Relaxed structures from a DFT study of O on N's site at the coherent twin boundary on (111) in BN (F-43m)

They can include metastable forms and reference structures, such as a clean host or a free molecule. Learned potentials proposed many of the starting structures, and made any amorphous part.

A guest at one site (B192N191O, charge +1), relaxed in r2SCAN:
384
Lattice="7.6573 -4.4209 0 0 8.8419 0 0 0 33.382" pbc="T T T"
N 3.828 -2.211 1.544
N 6.381 -2.211 1.544
N 0 0 1.544
N 2.552 0 1.544
N 5.105 0 1.544
N 1.276 2.21 1.544
N 3.828 2.21 1.544
N 6.381 2.21 1.544
N 0 4.421 1.544
N 2.552 4.421 1.544
N 5.105 4.421 1.544
N 1.276 6.631 1.544
B 5.105 -2.948 2.058
B 1.276 -0.737 2.057
B 3.829 -0.737 2.057
B 6.381 -0.737 2.057
B -0.001 1.473 2.057
B 2.552 1.473 2.056
B 5.105 1.473 2.057
B 1.276 3.684 2.057
B 3.828 3.684 2.057
B 6.381 3.684 2.057
B 0 5.894 2.058
B 2.552 5.894 2.057
N 5.105 -2.948 3.632
N 1.276 -0.737 3.631
N 3.829 -0.737 3.631
N 6.381 -0.737 3.632
N -0.001 1.473 3.631
N 2.552 1.473 3.63
N 5.105 1.473 3.631
N 1.276 3.684 3.631
N 3.828 3.684 3.631
N 6.381 3.684 3.632
N 0 5.894 3.632
N 2.552 5.895 3.632
B 2.552 -1.474 4.142
B 5.105 -1.474 4.144
B 1.275 0.736 4.14
B 3.829 0.736 4.14
B 6.381 0.736 4.144
B 0 2.947 4.142
B 2.552 2.948 4.14
B 5.105 2.947 4.142
B 7.657 2.947 4.144
B 1.276 5.158 4.144
B 3.828 5.158 4.144
B 6.38 5.157 4.144
N 2.552 -1.473 5.72
N 5.105 -1.474 5.72
N 1.276 0.736 5.717
N 3.828 0.736 5.717
N 6.381 0.736 5.72
N 0.001 2.946 5.72
N 2.552 2.947 5.717
N 5.103 2.946 5.72
N 7.656 2.947 5.72
N 1.276 5.158 5.72
N 3.828 5.158 5.72
N 6.38 5.157 5.72
B 3.829 -2.21 6.232
B 6.381 -2.212 6.232
B 2.552 -0.002 6.218
B 5.107 -0.001 6.23
B 1.275 2.211 6.218
B 3.829 2.211 6.218
B 6.381 2.209 6.232
B 0.001 4.421 6.232
B 2.552 4.423 6.23
B 5.104 4.421 6.232
B 7.655 4.419 6.23
B 1.275 6.632 6.232
N 3.828 -2.208 7.807
N 6.383 -2.212 7.807
N -0.001 0 7.807
N 2.552 0.007 7.81
N 5.105 0 7.807
N 1.282 2.207 7.81
N 3.822 2.207 7.81
N 6.378 2.209 7.807
N 0.002 4.419 7.807
N 2.552 4.421 7.807
N 5.102 4.419 7.807
N 1.276 6.634 7.807
B 2.552 1.473 8.237
B 7.654 -2.951 8.323
B 5.105 -2.948 8.326
B 3.833 -0.738 8.323
B 6.382 -0.738 8.327
B 5.108 1.47 8.323
B 1.277 3.688 8.323
B 3.827 3.688 8.323
B 6.38 3.683 8.327
B 0 5.894 8.326
B 2.552 5.896 8.327
B 1.271 8.104 8.323
N 5.105 -2.948 9.907
N 1.282 -0.731 9.908
N 3.822 -0.731 9.908
N 6.377 -0.735 9.908
N 0.008 1.476 9.908
O 2.552 1.473 9.906
N 5.096 1.476 9.908
N 1.278 3.676 9.908
N 3.826 3.676 9.908
N 6.385 3.686 9.908
N 0 5.894 9.907
N 2.552 5.89 9.908
B 6.372 -2.206 10.437
B 5.106 -0.001 10.44
B 7.648 0.005 10.437
B 6.39 2.215 10.437
B 2.552 4.422 10.44
B 5.114 4.426 10.437
B 7.656 4.42 10.44
B 1.276 6.621 10.437
B 3.828 6.621 10.437
B 2.552 -0.077 10.457
B 1.209 2.249 10.457
B 3.895 2.249 10.457
N 6.38 -2.21 11.991
N 0 0 11.991
N 2.552 0.002 11.981
N 5.104 0 11.991
N 7.656 0 11.991
N 1.278 2.209 11.981
N 3.826 2.209 11.981
N 6.382 2.211 11.991
N 2.552 4.42 11.991
N 5.106 4.421 11.991
N 1.276 6.63 11.991
N 3.828 6.63 11.991
B 6.38 -3.683 12.522
B 5.104 -1.475 12.522
B 7.648 -1.469 12.523
B 1.27 0.733 12.519
B 3.834 0.733 12.519
B 6.381 0.738 12.522
B 2.552 2.954 12.519
B 5.114 2.952 12.523
B 1.275 5.157 12.522
B 3.83 5.157 12.522
B 0.001 7.367 12.522
B 2.552 7.357 12.523
N 6.381 -3.684 14.072
N 2.552 -1.473 14.07
N 5.104 -1.474 14.072
N 1.277 0.737 14.067
N 3.828 0.737 14.067
N 6.381 0.737 14.072
N 0 2.947 14.07
N 2.552 2.946 14.067
N 5.104 2.947 14.07
N 1.276 5.157 14.072
N 3.828 5.157 14.072
N 0 7.368 14.072
B 5.105 -2.948 14.602
B 7.656 -2.948 14.6
B 3.829 -0.738 14.6
B 6.38 -0.737 14.601
B 2.552 1.473 14.598
B 5.105 1.473 14.6
B 1.276 3.684 14.6
B 3.828 3.684 14.6
B 6.382 3.684 14.601
B 0 5.894 14.602
B 2.552 5.893 14.602
B 1.275 8.104 14.6
N 5.105 -2.948 16.153
N 1.276 -0.737 16.152
N 3.828 -0.737 16.152
N 6.381 -0.737 16.152
N 0 1.473 16.152
N 2.552 1.473 16.15
N 5.104 1.473 16.152
N 1.276 3.683 16.152
N 3.828 3.683 16.152
N 6.381 3.684 16.152
N 0 5.894 16.153
N 2.552 5.895 16.152
B 3.828 -2.211 16.681
B 6.381 -2.211 16.681
B 0 0 16.68
B 2.552 0 16.68
B 5.104 0 16.68
B 1.276 2.21 16.68
B 3.828 2.21 16.68
B 6.381 2.21 16.681
B 0 4.421 16.681
B 2.552 4.421 16.68
B 5.104 4.421 16.681
B 1.276 6.631 16.681
N 3.828 -2.211 18.234
N 6.381 -2.211 18.234
N 0 0 18.234
N 2.552 0 18.234
N 5.105 0 18.234
N 1.276 2.21 18.234
N 3.828 2.21 18.234
N 6.381 2.21 18.234
N 0 4.42 18.234
N 2.552 4.421 18.234
N 5.104 4.42 18.234
N 1.276 6.631 18.234
B 6.381 -3.684 18.761
B 2.552 -1.474 18.761
B 5.105 -1.474 18.761
B 1.276 0.737 18.761
B 3.828 0.737 18.761
B 6.381 0.736 18.761
B 0 2.947 18.761
B 2.552 2.947 18.761
B 5.104 2.947 18.761
B 1.276 5.157 18.761
B 3.828 5.157 18.761
B 0 7.368 18.761
N 6.381 -3.684 20.316
N 2.552 -1.474 20.316
N 5.105 -1.474 20.316
N 1.276 0.736 20.316
N 3.828 0.736 20.316
N 6.381 0.736 20.316
N 0 2.947 20.316
N 2.552 2.947 20.316
N 5.104 2.947 20.316
N 1.276 5.157 20.316
N 3.828 5.157 20.316
N 0 7.368 20.316
B 5.105 -2.948 20.841
B 1.276 -0.737 20.841
B 3.828 -0.737 20.841
B 6.381 -0.737 20.841
B 0 1.473 20.841
B 2.552 1.473 20.841
B 5.105 1.473 20.841
B 1.276 3.684 20.841
B 3.828 3.684 20.841
B 6.381 3.684 20.841
B 0 5.894 20.841
B 2.552 5.894 20.841
N 5.105 -2.948 22.399
N 1.276 -0.737 22.399
N 3.828 -0.737 22.399
N 6.381 -0.737 22.399
N 0 1.473 22.399
N 2.552 1.473 22.399
N 5.105 1.473 22.399
N 1.276 3.684 22.399
N 3.828 3.684 22.399
N 6.381 3.684 22.399
N 0 5.894 22.399
N 2.552 5.894 22.399
B 3.828 -2.211 22.922
B 6.381 -2.211 22.922
B 0 0 22.922
B 2.552 0 22.922
B 5.105 0 22.922
B 1.276 2.21 22.922
B 3.828 2.21 22.922
B 6.381 2.21 22.922
B 0 4.421 22.922
B 2.552 4.421 22.922
B 5.105 4.421 22.922
B 1.276 6.631 22.922
N 3.828 -2.211 24.482
N 6.381 -2.211 24.482
N 0 0 24.482
N 2.552 0 24.482
N 5.105 0 24.482
N 1.276 2.21 24.482
N 3.828 2.21 24.482
N 6.381 2.21 24.482
N 0 4.421 24.482
N 2.552 4.421 24.482
N 5.105 4.421 24.482
N 1.276 6.631 24.482
B 6.381 -3.684 25.008
B 2.552 -1.474 25.008
B 5.105 -1.474 25.008
B 1.276 0.736 25.008
B 3.828 0.736 25.008
B 6.381 0.736 25.008
B 0 2.947 25.008
B 2.552 2.947 25.008
B 5.105 2.947 25.008
B 1.276 5.157 25.008
B 3.828 5.157 25.008
B 0 7.368 25.008
N 6.381 -3.684 26.583
N 2.552 -1.474 26.583
N 5.105 -1.474 26.583
N 1.276 0.736 26.583
N 3.828 0.736 26.583
N 6.381 0.736 26.583
N 0 2.947 26.583
N 2.552 2.947 26.583
N 5.105 2.947 26.583
N 1.276 5.157 26.583
N 3.828 5.157 26.583
N 0 7.368 26.583
B 3.828 -2.211 27.105
B 6.381 -2.211 27.105
B 0 0 27.105
B 2.552 0 27.105
B 5.105 0 27.105
B 1.276 2.21 27.105
B 3.828 2.21 27.105
B 6.381 2.21 27.105
B 0 4.421 27.105
B 2.552 4.421 27.105
B 5.105 4.421 27.105
B 1.276 6.631 27.105
N 3.828 -2.211 28.669
N 6.381 -2.211 28.669
N 0 0 28.669
N 2.552 0 28.669
N 5.105 0 28.669
N 1.276 2.21 28.669
N 3.828 2.21 28.669
N 6.381 2.21 28.669
N 0 4.421 28.669
N 2.552 4.421 28.669
N 5.105 4.421 28.669
N 1.276 6.631 28.669
B 5.105 -2.948 29.187
B 1.276 -0.737 29.187
B 3.828 -0.737 29.187
B 6.381 -0.737 29.187
B 0 1.473 29.187
B 2.552 1.473 29.187
B 5.105 1.473 29.187
B 1.276 3.684 29.187
B 3.828 3.684 29.187
B 6.381 3.684 29.187
B 0 5.894 29.187
B 2.552 5.894 29.187
N 5.105 -2.948 30.754
N 1.276 -0.737 30.754
N 3.828 -0.737 30.754
N 6.381 -0.737 30.754
N 0 1.473 30.754
N 2.552 1.473 30.754
N 5.105 1.473 30.754
N 1.276 3.684 30.754
N 3.828 3.684 30.754
N 6.381 3.684 30.754
N 0 5.894 30.754
N 2.552 5.894 30.754
B 6.381 -3.684 31.27
B 2.552 -1.474 31.27
B 5.105 -1.474 31.27
B 1.276 0.736 31.27
B 3.828 0.736 31.27
B 6.381 0.737 31.27
B 0 2.947 31.27
B 2.552 2.947 31.27
B 5.105 2.947 31.27
B 1.276 5.157 31.27
B 3.828 5.157 31.27
B 0 7.368 31.27
N 6.381 -3.684 32.84
N 2.552 -1.474 32.84
N 5.105 -1.474 32.84
N 1.276 0.736 32.84
N 3.828 0.736 32.84
N 6.381 0.737 32.84
N 0 2.947 32.84
N 2.552 2.947 32.84
N 5.105 2.947 32.84
N 1.276 5.157 32.84
N 3.828 5.157 32.84
N 0 7.368 32.84
B 3.828 -2.211 33.354
B 6.381 -2.211 33.354
B 0 0 33.354
B 2.552 0 33.354
B 5.105 0 33.354
B 1.276 2.21 33.354
B 3.828 2.21 33.354
B 6.381 2.21 33.354
B 0 4.421 33.354
B 2.552 4.421 33.354
B 5.105 4.421 33.354
B 1.276 6.631 33.354

A guest at one site (B192N191O, charge +1), relaxed in r2SCAN:
384
Lattice="7.6573 -4.4209 0 0 8.8419 0 0 0 33.382" pbc="T T T"
N 3.829 -2.211 1.547
N 6.381 -2.21 1.547
N 0 0 1.546
N 2.553 0 1.547
N 5.105 0 1.547
N 1.277 2.211 1.547
N 3.829 2.21 1.547
N 6.381 2.21 1.547
N 0 4.421 1.547
N 2.553 4.421 1.547
N 5.105 4.421 1.547
N 1.277 6.631 1.547
B 5.105 -2.947 2.058
B 1.277 -0.737 2.056
B 3.83 -0.737 2.059
B 6.381 -0.736 2.059
B 0 1.474 2.056
B 2.553 1.474 2.058
B 5.105 1.473 2.059
B 1.277 3.685 2.059
B 3.828 3.684 2.059
B 6.381 3.684 2.056
B 0 5.895 2.058
B 2.553 5.894 2.059
N 5.107 -2.948 3.636
N 1.277 -0.737 3.633
N 3.83 -0.738 3.635
N 6.382 -0.736 3.635
N 0 1.474 3.633
N 2.551 1.473 3.636
N 5.104 1.473 3.635
N 1.276 3.685 3.635
N 3.828 3.683 3.635
N 6.381 3.684 3.633
N 0 5.896 3.636
N 2.554 5.894 3.635
B 6.38 -3.684 4.135
B 2.556 -1.475 4.146
B 5.107 -1.473 4.148
B 1.278 0.737 4.135
B 3.829 0.735 4.148
B 6.38 0.738 4.148
B 2.551 2.948 4.148
B 5.102 2.946 4.146
B 0 2.951 4.146
B 1.278 5.159 4.148
B 3.829 5.156 4.148
B 0 7.367 4.135
N 6.388 -3.688 5.726
N 2.555 -1.475 5.722
N 5.109 -1.476 5.724
N 1.27 0.733 5.726
N 3.826 0.734 5.724
N 6.381 0.741 5.724
N 0 2.95 5.722
N 2.549 2.945 5.724
N 5.103 2.946 5.722
N 1.277 5.162 5.724
N 3.833 5.155 5.724
N 0 7.375 5.726
B 3.834 -2.213 6.239
B 6.386 -2.204 6.235
B 0 0 6.152
B 2.556 -0.007 6.235
B 5.105 0 6.239
B 1.272 2.217 6.235
B 3.824 2.208 6.239
B 6.374 2.211 6.235
B 0 4.426 6.239
B 2.553 4.421 6.239
B 5.102 4.414 6.235
B 1.284 6.632 6.235
N 3.834 -2.214 7.808
N 6.388 -2.216 7.807
O 0 0 7.807
N 2.545 -0.003 7.807
N 5.105 0 7.807
N 1.27 2.205 7.807
N 3.824 2.207 7.808
N 6.383 2.219 7.807
N 0 4.427 7.808
N 2.553 4.421 7.807
N 5.114 4.418 7.807
N 1.275 6.64 7.807
B 5.105 -2.947 8.341
B 3.838 -0.742 8.339
B 6.381 -0.726 8.339
B 2.553 1.474 8.341
B 5.096 1.468 8.339
B 1.277 3.695 8.339
B 3.82 3.679 8.339
B 0 5.894 8.341
B 2.562 5.889 8.339
B 1.343 -0.775 8.36
B 0 1.551 8.36
B 6.315 3.646 8.36
N 5.105 -2.947 9.907
N 1.278 -0.738 9.895
N 3.83 -0.737 9.906
N 6.381 -0.736 9.906
N 0 1.475 9.895
N 2.553 1.474 9.907
N 5.105 1.473 9.906
N 1.277 3.685 9.906
N 3.828 3.684 9.906
N 6.38 3.683 9.895
N 0 5.894 9.907
N 2.553 5.894 9.906
B 3.828 -2.21 10.439
B 6.374 -2.206 10.44
B 0 0 10.429
B 2.56 0.004 10.44
B 5.105 0 10.439
B 1.284 2.215 10.44
B 3.83 2.211 10.439
B 6.381 2.202 10.44
B 0 4.419 10.439
B 2.553 4.421 10.439
B 5.098 4.425 10.44
B 1.277 6.623 10.44
N 3.829 -2.21 11.989
N 6.382 -2.211 11.987
N 0 0 11.978
N 2.552 0 11.987
N 5.105 0 11.989
N 1.276 2.21 11.987
N 3.829 2.21 11.989
N 6.381 2.211 11.987
N 0 4.421 11.989
N 2.553 4.421 11.989
N 5.106 4.421 11.987
N 1.277 6.632 11.987
B 6.381 -3.684 12.515
B 2.553 -1.474 12.518
B 5.104 -1.473 12.518
B 1.277 0.737 12.515
B 3.83 0.737 12.518
B 6.381 0.736 12.518
B 0 2.948 12.518
B 2.553 2.948 12.518
B 5.105 2.947 12.518
B 1.277 5.157 12.518
B 3.828 5.158 12.518
B 0 7.367 12.515
N 6.382 -3.685 14.067
N 2.553 -1.474 14.069
N 5.105 -1.474 14.069
N 1.276 0.736 14.067
N 3.829 0.737 14.069
N 6.381 0.737 14.069
N 0 2.947 14.069
N 2.552 2.947 14.069
N 5.105 2.947 14.069
N 1.277 5.158 14.069
N 3.829 5.158 14.069
N 0 7.369 14.067
B 5.105 -2.947 14.597
B 1.276 -0.737 14.596
B 3.829 -0.737 14.598
B 6.381 -0.737 14.597
B 0 1.473 14.596
B 2.553 1.473 14.597
B 5.105 1.474 14.597
B 1.276 3.684 14.597
B 3.829 3.684 14.597
B 6.381 3.684 14.596
B 0 5.895 14.597
B 2.553 5.895 14.598
N 1.276 -0.737 16.15
N 0 1.473 16.15
N 6.381 3.684 16.15
N 5.105 -2.948 16.15
N 3.829 -0.737 16.151
N 6.381 -0.737 16.151
N 2.552 1.473 16.15
N 5.105 1.474 16.151
N 1.276 3.684 16.151
N 3.829 3.684 16.151
N 0 5.895 16.15
N 2.553 5.895 16.151
B 3.829 -2.211 16.677
B 6.381 -2.211 16.677
B 0 0 16.677
B 2.553 0 16.677
B 5.105 0 16.677
B 1.276 2.21 16.677
B 3.829 2.21 16.677
B 6.381 2.211 16.677
B 0 4.421 16.677
B 2.553 4.421 16.677
B 5.105 4.421 16.677
B 1.276 6.631 16.677
N 3.829 -2.211 18.233
N 6.381 -2.211 18.232
N 0 0 18.232
N 2.553 0 18.232
N 5.105 0 18.233
N 1.276 2.21 18.232
N 3.829 2.21 18.233
N 6.381 2.21 18.232
N 0 4.421 18.233
N 2.553 4.421 18.233
N 5.105 4.421 18.232
N 1.276 6.631 18.232
B 6.381 -3.684 18.758
B 2.553 -1.474 18.758
B 5.105 -1.474 18.758
B 1.276 0.737 18.758
B 3.829 0.737 18.758
B 6.381 0.737 18.758
B 0 2.947 18.758
B 2.553 2.947 18.758
B 5.105 2.947 18.758
B 1.276 5.158 18.758
B 3.829 5.158 18.758
B 0 7.368 18.758
N 6.381 -3.684 20.315
N 2.553 -1.474 20.315
N 5.105 -1.474 20.315
N 1.276 0.737 20.315
N 3.829 0.737 20.315
N 6.381 0.737 20.315
N 0 2.947 20.315
N 2.553 2.947 20.315
N 5.105 2.947 20.315
N 1.276 5.158 20.315
N 3.829 5.158 20.315
N 0 7.368 20.315
B 5.105 -2.947 20.839
B 1.276 -0.737 20.839
B 3.829 -0.737 20.839
B 6.381 -0.737 20.839
B 0 1.474 20.839
B 2.553 1.474 20.839
B 5.105 1.474 20.839
B 1.276 3.684 20.839
B 3.829 3.684 20.839
B 6.381 3.684 20.839
B 0 5.895 20.839
B 2.553 5.895 20.839
N 5.105 -2.947 22.399
N 1.276 -0.737 22.398
N 3.829 -0.737 22.399
N 6.381 -0.737 22.399
N 0 1.474 22.398
N 2.553 1.474 22.399
N 5.105 1.474 22.399
N 1.276 3.684 22.399
N 3.829 3.684 22.399
N 6.381 3.684 22.398
N 0 5.895 22.399
N 2.553 5.895 22.399
B 3.829 -2.211 22.92
B 6.381 -2.211 22.92
B 0 0 22.92
B 2.553 0 22.92
B 5.105 0 22.92
B 1.276 2.21 22.92
B 3.829 2.21 22.92
B 6.381 2.21 22.92
B 0 4.421 22.92
B 2.553 4.421 22.92
B 5.105 4.421 22.92
B 1.276 6.631 22.92
N 3.829 -2.21 24.482
N 6.381 -2.21 24.482
N 0 0 24.482
N 2.553 0 24.482
N 5.105 0 24.482
N 1.277 2.21 24.482
N 3.829 2.21 24.482
N 6.381 2.21 24.482
N 0 4.421 24.482
N 2.553 4.421 24.482
N 5.105 4.421 24.482
N 1.277 6.631 24.482
B 6.381 -3.684 25.006
B 2.553 -1.474 25.006
B 5.105 -1.474 25.006
B 1.277 0.737 25.006
B 3.829 0.737 25.006
B 6.381 0.737 25.006
B 0 2.947 25.006
B 2.553 2.947 25.006
B 5.105 2.947 25.006
B 1.277 5.158 25.006
B 3.829 5.158 25.006
B 0 7.368 25.006
N 6.381 -3.684 26.583
N 2.553 -1.474 26.583
N 5.105 -1.474 26.583
N 1.277 0.737 26.583
N 3.829 0.737 26.583
N 6.381 0.737 26.583
N 0 2.947 26.583
N 2.553 2.947 26.583
N 5.105 2.947 26.583
N 1.277 5.158 26.583
N 3.829 5.158 26.583
N 0 7.368 26.583
B 3.829 -2.21 27.104
B 6.381 -2.21 27.104
B 0 0 27.104
B 2.553 0 27.104
B 5.105 0 27.104
B 1.277 2.21 27.104
B 3.829 2.21 27.104
B 6.381 2.21 27.104
B 0 4.421 27.104
B 2.553 4.421 27.104
B 5.105 4.421 27.104
B 1.277 6.631 27.104
N 3.829 -2.21 28.67
N 6.381 -2.21 28.67
N 0 0 28.67
N 2.553 0 28.67
N 5.105 0 28.67
N 1.277 2.21 28.67
N 3.829 2.21 28.67
N 6.381 2.21 28.67
N 0 4.421 28.67
N 2.553 4.421 28.67
N 5.105 4.421 28.67
N 1.277 6.631 28.67
B 5.105 -2.947 29.186
B 1.277 -0.737 29.186
B 3.829 -0.737 29.186
B 6.381 -0.737 29.186
B 0 1.474 29.186
B 2.553 1.474 29.186
B 5.105 1.474 29.186
B 1.277 3.684 29.186
B 3.829 3.684 29.186
B 6.381 3.684 29.186
B 0 5.895 29.186
B 2.553 5.895 29.186
N 5.105 -2.947 30.756
N 1.277 -0.737 30.756
N 3.829 -0.737 30.756
N 6.381 -0.737 30.756
N 0 1.474 30.756
N 2.553 1.474 30.756
N 5.105 1.474 30.756
N 1.277 3.684 30.756
N 3.829 3.684 30.756
N 6.381 3.684 30.756
N 0 5.895 30.756
N 2.553 5.895 30.756
B 6.381 -3.684 31.27
B 2.553 -1.474 31.27
B 5.105 -1.474 31.27
B 1.277 0.737 31.27
B 3.829 0.737 31.27
B 6.381 0.737 31.27
B 0 2.947 31.27
B 2.553 2.947 31.27
B 5.105 2.947 31.27
B 1.277 5.158 31.27
B 3.829 5.158 31.27
B 0 7.368 31.27
N 6.381 -3.684 32.842
N 2.553 -1.474 32.842
N 5.105 -1.474 32.842
N 1.277 0.737 32.842
N 3.829 0.737 32.842
N 6.381 0.737 32.842
N 0 2.947 32.842
N 2.553 2.947 32.842
N 5.105 2.947 32.842
N 1.277 5.158 32.842
N 3.829 5.158 32.842
N 0 7.368 32.842
B 3.829 -2.211 33.355
B 6.381 -2.21 33.355
B 0 0 33.354
B 2.553 0 33.355
B 5.105 0 33.355
B 1.277 2.211 33.355
B 3.829 2.21 33.355
B 6.381 2.21 33.355
B 0 4.421 33.355
B 2.553 4.421 33.355
B 5.105 4.421 33.355
B 1.277 6.631 33.355
